Relaxed structures from a DFT study of a C dangling bond (backed by three Si) near the interface of SiO2 on the polar faces of 4H-SiC (model 4)

They can include metastable forms and reference structures, such as a clean host or a free molecule. Learned potentials proposed many of the starting structures, and made any amorphous part.

A periodic cell (C184H15O124Si236, net moment 1 μB), relaxed in HSE06:
559
Lattice="10.6704 11.089 0 -11.524 11.089 0 -0.2095 -0.4619 25.8273" pbc="T T T"
C -0.88 9.209 0.562
C -1.309 20.3 0.566
C 0.76 3.33 0.729
C -2.214 4.124 0.661
C -3.925 9.959 0.675
C 7.174 9.961 0.68
C -9.88 11.481 0.733
C 1.218 11.481 0.732
C 9.31 12.212 0.735
C -4.817 13.008 0.7
C 6.282 13.007 0.703
C 0.334 14.42 0.727
C -2.641 15.215 0.658
C 2.945 5.534 0.797
C -0.041 6.281 0.78
C -3.051 7.03 0.809
C -6.029 7.736 0.845
C 5.069 7.736 0.845
C -8.913 8.563 0.778
C 2.184 8.564 0.778
C -6.917 10.665 0.762
C 4.181 10.665 0.764
C -7.756 13.663 0.849
C 3.342 13.663 0.85
C -5.603 15.803 0.822
C 5.495 15.803 0.823
C 2.518 16.623 0.797
C -0.469 17.37 0.781
C -3.478 18.121 0.809
C -1.785 12.213 0.899
Si 1.681 6.791 1.325
Si -1.327 7.519 1.326
Si 0.804 9.746 1.328
Si -2.181 10.442 1.256
Si 8.918 10.457 1.266
Si -5.206 11.24 1.267
Si 5.891 11.24 1.269
Si -3.085 13.475 1.307
Si 8.022 13.463 1.311
Si 1.254 17.88 1.325
Si -1.754 18.61 1.327
Si 0.377 20.834 1.327
Si 0.349 1.608 1.362
Si 2.477 3.817 1.373
Si -0.505 4.571 1.357
Si -3.472 5.304 1.392
Si 4.644 6.005 1.38
Si -4.328 8.239 1.396
Si 6.77 8.241 1.397
Si -8.176 11.93 1.394
Si 2.923 11.929 1.395
Si -0.06 12.703 1.371
Si 2.052 14.908 1.372
Si -0.931 15.659 1.357
Si -3.899 16.396 1.391
Si 4.218 17.094 1.379
Si -7.257 8.971 1.534
Si 3.841 8.971 1.535
Si -6.081 14.147 1.534
Si 5.018 14.146 1.535
C 0.364 1.599 3.248
C -0.494 4.559 3.249
C 1.664 6.792 3.235
C -1.331 7.524 3.231
C 0.796 9.726 3.229
C -2.186 10.454 3.194
C 8.913 10.461 3.19
C -5.171 11.218 3.204
C 5.926 11.217 3.205
C -3.057 13.446 3.23
C 8.045 13.44 3.223
C -0.92 15.648 3.25
C 1.238 17.881 3.235
C -1.758 18.615 3.231
C 0.369 20.814 3.228
C 2.49 3.813 3.269
C -3.471 5.294 3.278
C 4.657 6.017 3.278
C -4.32 8.257 3.278
C 6.777 8.259 3.278
C -8.168 11.935 3.28
C 2.931 11.935 3.281
C -0.051 12.692 3.262
C 2.066 14.904 3.269
C -3.899 16.385 3.277
C 4.231 17.106 3.278
C -7.286 8.987 3.365
C 3.811 8.987 3.366
C -6.047 14.149 3.365
C 5.052 14.149 3.366
Si -1.772 12.194 3.84
Si 9.324 12.193 3.848
Si 0.783 3.325 3.879
Si -2.192 4.062 3.884
Si 2.934 5.543 3.875
Si -0.051 6.291 3.858
Si -3.033 7.025 3.883
Si -6.01 7.742 3.925
Si 5.088 7.742 3.925
Si 2.077 8.499 3.896
Si -0.911 9.237 3.86
Si -3.894 9.985 3.857
Si 7.205 9.987 3.857
Si -6.865 10.727 3.904
Si 4.234 10.727 3.905
Si 1.221 11.45 3.881
Si -9.881 11.451 3.876
Si -4.744 12.922 3.896
Si 6.356 12.922 3.895
Si -7.765 13.662 3.921
Si 3.334 13.663 3.922
Si 0.36 14.418 3.884
Si -2.619 15.154 3.886
Si -5.597 15.887 3.923
Si 5.501 15.887 3.923
Si 2.508 16.632 3.875
Si -0.478 17.382 3.858
Si -3.46 18.115 3.883
Si 1.65 19.589 3.895
Si -1.339 20.329 3.859
C -0.056 6.284 5.749
C -1.77 12.192 5.744
C 9.327 12.192 5.747
C -0.482 17.373 5.749
C 0.787 3.32 5.762
C -2.189 4.055 5.769
C 2.933 5.542 5.76
C -3.039 7.02 5.769
C -6.019 7.754 5.795
C 5.078 7.754 5.795
C 2.074 8.502 5.774
C -0.912 9.243 5.751
C -3.894 9.985 5.754
C 7.204 9.985 5.754
C -6.87 10.724 5.783
C 4.227 10.724 5.784
C -9.876 11.454 5.763
C 1.222 11.453 5.766
C -4.742 12.925 5.782
C 6.356 12.926 5.782
C -7.747 13.666 5.792
C 3.351 13.666 5.793
C 0.362 14.411 5.765
C -2.616 15.145 5.771
C -5.595 15.888 5.794
C 5.502 15.888 5.794
C 2.506 16.632 5.76
C -3.466 18.109 5.769
C 1.647 19.592 5.774
C -1.339 20.332 5.75
Si 2.068 2.094 6.399
Si -0.913 2.823 6.401
Si 1.222 5.047 6.38
Si -1.76 5.782 6.39
Si -4.746 6.523 6.415
Si 3.361 7.265 6.397
Si 0.366 8.008 6.391
Si -2.618 8.75 6.388
Si 8.479 8.75 6.388
Si -5.594 9.487 6.411
Si 5.504 9.487 6.411
Si -8.586 10.229 6.396
Si 2.512 10.228 6.398
Si -0.489 10.967 6.386
Si 10.609 10.967 6.387
Si -3.465 11.698 6.408
Si 7.632 11.698 6.409
Si -6.45 12.44 6.419
Si 4.648 12.44 6.419
Si 1.642 13.183 6.401
Si -1.34 13.911 6.401
Si -4.316 14.651 6.415
Si 6.782 14.651 6.415
Si -7.311 15.396 6.396
Si 3.786 15.396 6.396
Si 0.796 16.137 6.381
Si -2.187 16.872 6.391
Si -5.172 17.612 6.415
Si 2.934 18.355 6.397
Si -0.061 19.098 6.391
C -0.057 -0.116 8.279
C 2.074 2.103 8.282
C -0.911 2.82 8.303
C -3.887 3.562 8.31
C 1.224 5.045 8.263
C -1.766 5.78 8.279
C -4.758 6.522 8.296
C 6.339 6.522 8.296
C -7.736 7.264 8.281
C 3.361 7.263 8.281
C 0.366 8.009 8.282
C -2.621 8.748 8.28
C 8.476 8.748 8.281
C -5.595 9.487 8.309
C 5.502 9.487 8.309
C -8.584 10.23 8.285
C 2.514 10.229 8.287
C -0.484 10.973 8.279
C -3.467 11.699 8.305
C 7.63 11.698 8.305
C -6.448 12.435 8.31
C 4.65 12.435 8.31
C 1.647 13.192 8.283
C -1.338 13.909 8.303
C -4.313 14.651 8.31
C -7.305 15.39 8.273
C 3.792 15.39 8.273
C 0.798 16.135 8.264
C -2.192 16.869 8.28
C -0.061 19.098 8.282
Si -1.342 1.096 8.94
Si 0.794 3.334 8.916
Si -2.178 4.059 8.935
Si -5.179 4.791 8.912
Si 2.936 5.527 8.88
Si -0.055 6.27 8.885
Si -3.052 7.016 8.891
Si -6.035 7.762 8.921
Si 5.062 7.762 8.921
Si -9.014 8.5 8.893
Si 2.084 8.5 8.894
Si -0.916 9.253 8.894
Si -3.887 9.979 8.938
Si 7.21 9.979 8.939
Si -6.881 10.71 8.94
Si 4.217 10.71 8.941
Si -9.867 11.47 8.892
Si 1.23 11.47 8.892
Si -1.769 12.185 8.94
Si -4.742 12.93 8.943
Si 6.355 12.931 8.943
Si -7.735 13.671 8.896
Si 3.362 13.671 8.897
Si 0.367 14.423 8.917
Si -2.605 15.148 8.935
Si -5.606 15.88 8.912
Si 2.509 16.616 8.88
Si -0.482 17.36 8.886
Si -3.479 18.105 8.892
Si -1.343 20.342 8.895
C 2.94 5.512 10.744
C 2.513 16.601 10.745
C -1.349 1.091 10.845
C 0.793 3.341 10.812
C -2.173 4.064 10.838
C -5.186 4.785 10.793
C -0.05 6.269 10.755
C -3.059 7.014 10.758
C -6.04 7.764 10.813
C 5.058 7.764 10.813
C -9.014 8.496 10.768
C 2.083 8.496 10.769
C -0.911 9.258 10.771
C -3.886 9.981 10.839
C 7.211 9.981 10.84
C -6.883 10.704 10.845
C 4.214 10.704 10.846
C -9.86 11.483 10.76
C 1.237 11.483 10.76
C -1.775 12.18 10.845
C -4.742 12.932 10.838
C 6.355 12.932 10.839
C -7.731 13.664 10.764
C 3.367 13.664 10.765
C 0.366 14.43 10.812
C -2.599 15.153 10.838
C -5.612 15.874 10.793
C -0.477 17.358 10.756
C -3.486 18.103 10.758
C -1.338 20.347 10.771
Si 1.668 6.749 11.347
Si -1.334 7.513 11.321
Si 1.242 17.838 11.347
Si -1.761 18.602 11.321
Si 0.368 1.607 11.408
Si 2.525 3.787 11.41
Si -3.484 5.288 11.411
Si -6.471 6.026 11.391
Si 4.626 6.026 11.391
Si -4.321 8.252 11.427
Si 6.776 8.252 11.428
Si -10.286 9.756 11.353
Si 0.811 9.756 11.353
Si -8.156 11.97 11.43
Si 2.941 11.97 11.431
Si -0.058 12.696 11.408
Si -6.053 14.148 11.441
Si 5.044 14.148 11.441
Si 2.098 14.876 11.411
Si -3.91 16.377 11.411
Si -2.611 2.346 11.489
Si -0.468 4.584 11.493
Si -7.336 8.976 11.48
Si 3.761 8.976 11.481
Si -2.182 10.446 11.518
Si 8.915 10.446 11.518
Si -5.17 11.209 11.479
Si 5.927 11.209 11.48
Si -3.038 13.435 11.489
Si -0.895 15.673 11.493
C -1.342 7.511 13.136
C -1.769 18.6 13.136
C 1.705 6.694 13.186
C -10.244 9.806 13.192
C 0.853 9.806 13.192
C 1.278 17.783 13.186
C 0.353 1.613 13.263
C 2.644 3.661 13.31
C -3.523 5.275 13.291
C -6.492 6.029 13.259
C 4.605 6.029 13.259
C -4.315 8.244 13.316
C 6.782 8.244 13.317
C -8.117 12.128 13.346
C 2.98 12.128 13.347
C -0.074 12.702 13.263
C 2.217 14.75 13.311
C -3.95 16.364 13.292
C -2.629 2.359 13.41
C -5.172 11.211 13.377
C 5.925 11.211 13.378
C -3.056 13.448 13.41
C -6.215 14.099 13.356
C 4.883 14.099 13.357
C -0.439 4.611 13.494
C -7.361 8.975 13.452
C 3.736 8.975 13.452
C -2.173 10.412 13.542
C 8.924 10.412 13.542
C -0.865 15.7 13.494
Si -2.992 7.014 13.812
C -7.742 13.664 13.77
C 3.355 13.664 13.771
Si -3.419 18.103 13.812
Si -5.278 4.774 13.883
Si 2.938 5.457 13.865
Si 0.008 6.481 13.921
Si -6.006 7.707 13.921
Si 5.091 7.707 13.921
Si 1.905 8.425 13.914
Si -0.741 9.105 13.928
Si -9.851 11.514 13.86
Si 1.246 11.514 13.86
Si -5.705 15.863 13.883
Si 2.511 16.547 13.865
Si -0.418 17.57 13.922
Si 1.478 19.515 13.914
Si -1.167 20.194 13.928
Si -1.313 1.107 13.994
Si 0.867 3.284 13.954
Si -2.225 4.116 14.013
Si -6.907 10.756 13.965
Si 4.19 10.756 13.966
Si -1.74 12.196 13.994
Si -4.791 12.951 14.003
Si 6.307 12.951 14.003
Si 0.44 14.373 13.955
Si -2.652 15.205 14.013
Si -3.96 9.937 14.059
Si 7.137 9.937 14.06
H -7.76 13.679 14.862
H 3.337 13.679 14.862
C 0.388 8.014 15.132
C -0.038 19.103 15.133
O -2.655 6.978 15.421
O -3.082 18.067 15.422
O -5.442 4.896 15.511
O 2.812 5.429 15.497
O -5.731 7.497 15.535
O 5.366 7.497 15.535
O -10.025 11.536 15.506
O 1.072 11.536 15.506
O -5.868 15.985 15.511
O 2.385 16.518 15.497
O -1.038 1.209 15.625
O 0.886 3.016 15.596
O -2.483 4.354 15.636
O -6.856 10.669 15.607
O 4.242 10.669 15.607
O -1.465 12.298 15.625
O -4.602 13.008 15.632
O 6.495 13.008 15.632
O 0.46 14.105 15.597
O -2.909 15.444 15.636
O -4.347 9.856 15.684
O 6.75 9.855 15.684
Si 0.471 1.537 16.163
H 0.393 8.072 16.213
Si 0.044 12.626 16.163
H -0.034 19.161 16.214
Si -2.64 5.747 16.478
Si -5.491 6.2 16.49
Si 5.606 6.2 16.49
Si -3.066 16.836 16.479
Si -5.662 10.206 16.607
Si 5.436 10.206 16.608
Si 2.894 5.489 17.104
Si 2.467 16.578 17.105
Si -4.811 12.93 17.229
Si 6.287 12.93 17.229
O -4.056 6.021 17.276
O -4.482 17.11 17.276
O -1.318 5.746 17.395
O -1.745 16.836 17.396
O 1.441 6.091 17.523
O -6.796 6.259 17.454
O 4.301 6.258 17.454
O 1.014 17.18 17.524
O -5.283 11.439 17.566
O 5.816 11.438 17.566
O -6.015 13.942 17.568
O 5.083 13.941 17.568
O 0.565 1.454 17.751
O -6.251 9.197 17.754
O 4.847 9.198 17.756
O 0.138 12.543 17.751
O 3.193 4.107 17.891
O 2.767 15.196 17.89
Si -0.025 6.21 18.224
O -3.526 13.109 18.212
O 7.572 13.109 18.211
Si -0.452 17.299 18.226
O -0.347 7.766 18.557
Si -7.06 14.518 18.646
Si 4.037 14.517 18.646
O -0.773 18.855 18.559
O -0.598 10.382 19.127
O -1.025 21.471 19.127
Si 0.236 0.874 19.216
Si -0.192 11.963 19.216
Si -6.529 9.614 19.31
Si 4.567 9.615 19.311
O 0.041 5.248 19.544
O -7.593 10.823 19.478
O 3.504 10.823 19.479
O -7.777 13.374 19.483
O 3.32 13.374 19.483
O -0.385 16.337 19.546
Si -0.025 8.952 19.607
Si -0.451 20.041 19.608
O -6.129 15.397 19.664
O 4.968 15.396 19.663
O -0.993 1.764 19.799
O -9.523 9.003 19.756
O 1.574 9.003 19.754
O -1.421 12.853 19.799
Si -3.039 13.049 19.771
Si 8.059 13.049 19.771
O -5.146 9.974 20.005
O 5.949 9.976 20.009
O -9.942 12.033 20.114
O 1.155 12.033 20.114
O 2.241 6.465 20.234
O -7.083 8.358 20.178
O 4.013 8.359 20.178
Si -8.324 12.064 20.197
Si 2.773 12.065 20.198
O 1.814 17.553 20.236
O -3.183 3.367 20.38
O -3.61 14.457 20.38
Si -8.579 8.017 20.619
Si 2.517 8.017 20.618
O -3.591 11.843 20.719
O 7.509 11.843 20.72
Si 1.071 5.458 20.756
Si -5.086 14.981 20.845
Si 6.012 14.979 20.844
Si 0.643 16.547 20.758
O -2.85 9.282 20.952
O 8.246 9.281 20.952
O -0.535 8.489 21.072
Si -4.048 10.339 21.088
Si 7.05 10.34 21.089
O -0.962 19.58 21.074
O 1.782 4.157 21.409
O 1.354 15.246 21.412
O -5.725 13.699 21.588
O 5.373 13.697 21.588
O -2.527 6.758 21.738
O -2.953 17.848 21.739
Si -1.946 8.265 21.803
O -7.885 12.191 21.763
O 3.213 12.192 21.764
Si -2.373 19.356 21.804
O -4.547 5.143 21.856
O -4.974 16.235 21.856
O 0.377 6.184 22.025
O -0.05 17.275 22.026
O -8.96 8.206 22.198
O 2.136 8.206 22.197
Si -6.955 13.271 22.517
Si 4.143 13.272 22.518
O -4.568 10.063 22.604
O 6.535 10.068 22.608
Si -3.616 6.107 22.749
Si -4.043 17.198 22.75
Si 2.43 4.372 22.898
O -7.739 14.624 22.932
O 3.359 14.625 22.932
Si 2.001 15.459 22.901
Si 1.375 7.023 23.018
Si 0.947 18.113 23.02
O 2.588 5.949 23.299
O 2.159 17.037 23.303
O -4.474 7.376 23.374
O 6.625 7.379 23.377
O -1.898 8.568 23.407
O -2.326 19.66 23.408
Si -4.865 8.94 23.739
Si 6.237 8.945 23.743
O -2.879 5.175 23.896
O -6.327 12.664 23.89
O 4.772 12.665 23.891
O -3.307 16.266 23.897
O -6.469 9.031 23.971
O 4.633 9.035 23.975
O 0.969 1.425 24.136
O -0.977 3.274 24.114
O 1.484 3.905 24.094
O -0.005 10.051 24.092
O 0.54 12.512 24.134
O -3.875 13.647 24.07
O 7.227 13.642 24.074
O -1.404 14.369 24.111
O 1.058 14.989 24.097
O -0.441 21.147 24.097
O 0.334 7.465 24.176
O -8.558 10.748 24.172
O 2.541 10.751 24.175
O -0.094 18.558 24.176
Si -0.717 8.678 24.521
Si -1.146 19.768 24.524
Si -2.45 3.741 24.594
Si -2.877 14.829 24.591
Si 0.467 2.847 24.709
Si -10.056 11.095 24.706
Si 1.04 11.094 24.704
Si 0.036 13.932 24.708
Si -7.637 9.626 24.902
Si 3.461 9.628 24.903
Si -5.258 13.378 24.875
Si 5.841 13.376 24.879
O -4.075 9.441 25.063
O 7.028 9.45 25.066
O -8.65 8.337 25.236
O 2.449 8.337 25.237
O -5.783 14.931 25.25
O 5.318 14.93 25.25
H 2.767 5.08 25.534
H -0.25 5.808 25.513
H -3.299 6.561 25.546
H 9.111 11.765 25.463
H 2.34 16.17 25.534
H -0.679 16.896 25.514
H -3.725 17.652 25.546
H -6.3 7.284 25.581
H 4.798 7.285 25.581
H -7.897 13.211 25.584
H 3.202 13.21 25.585
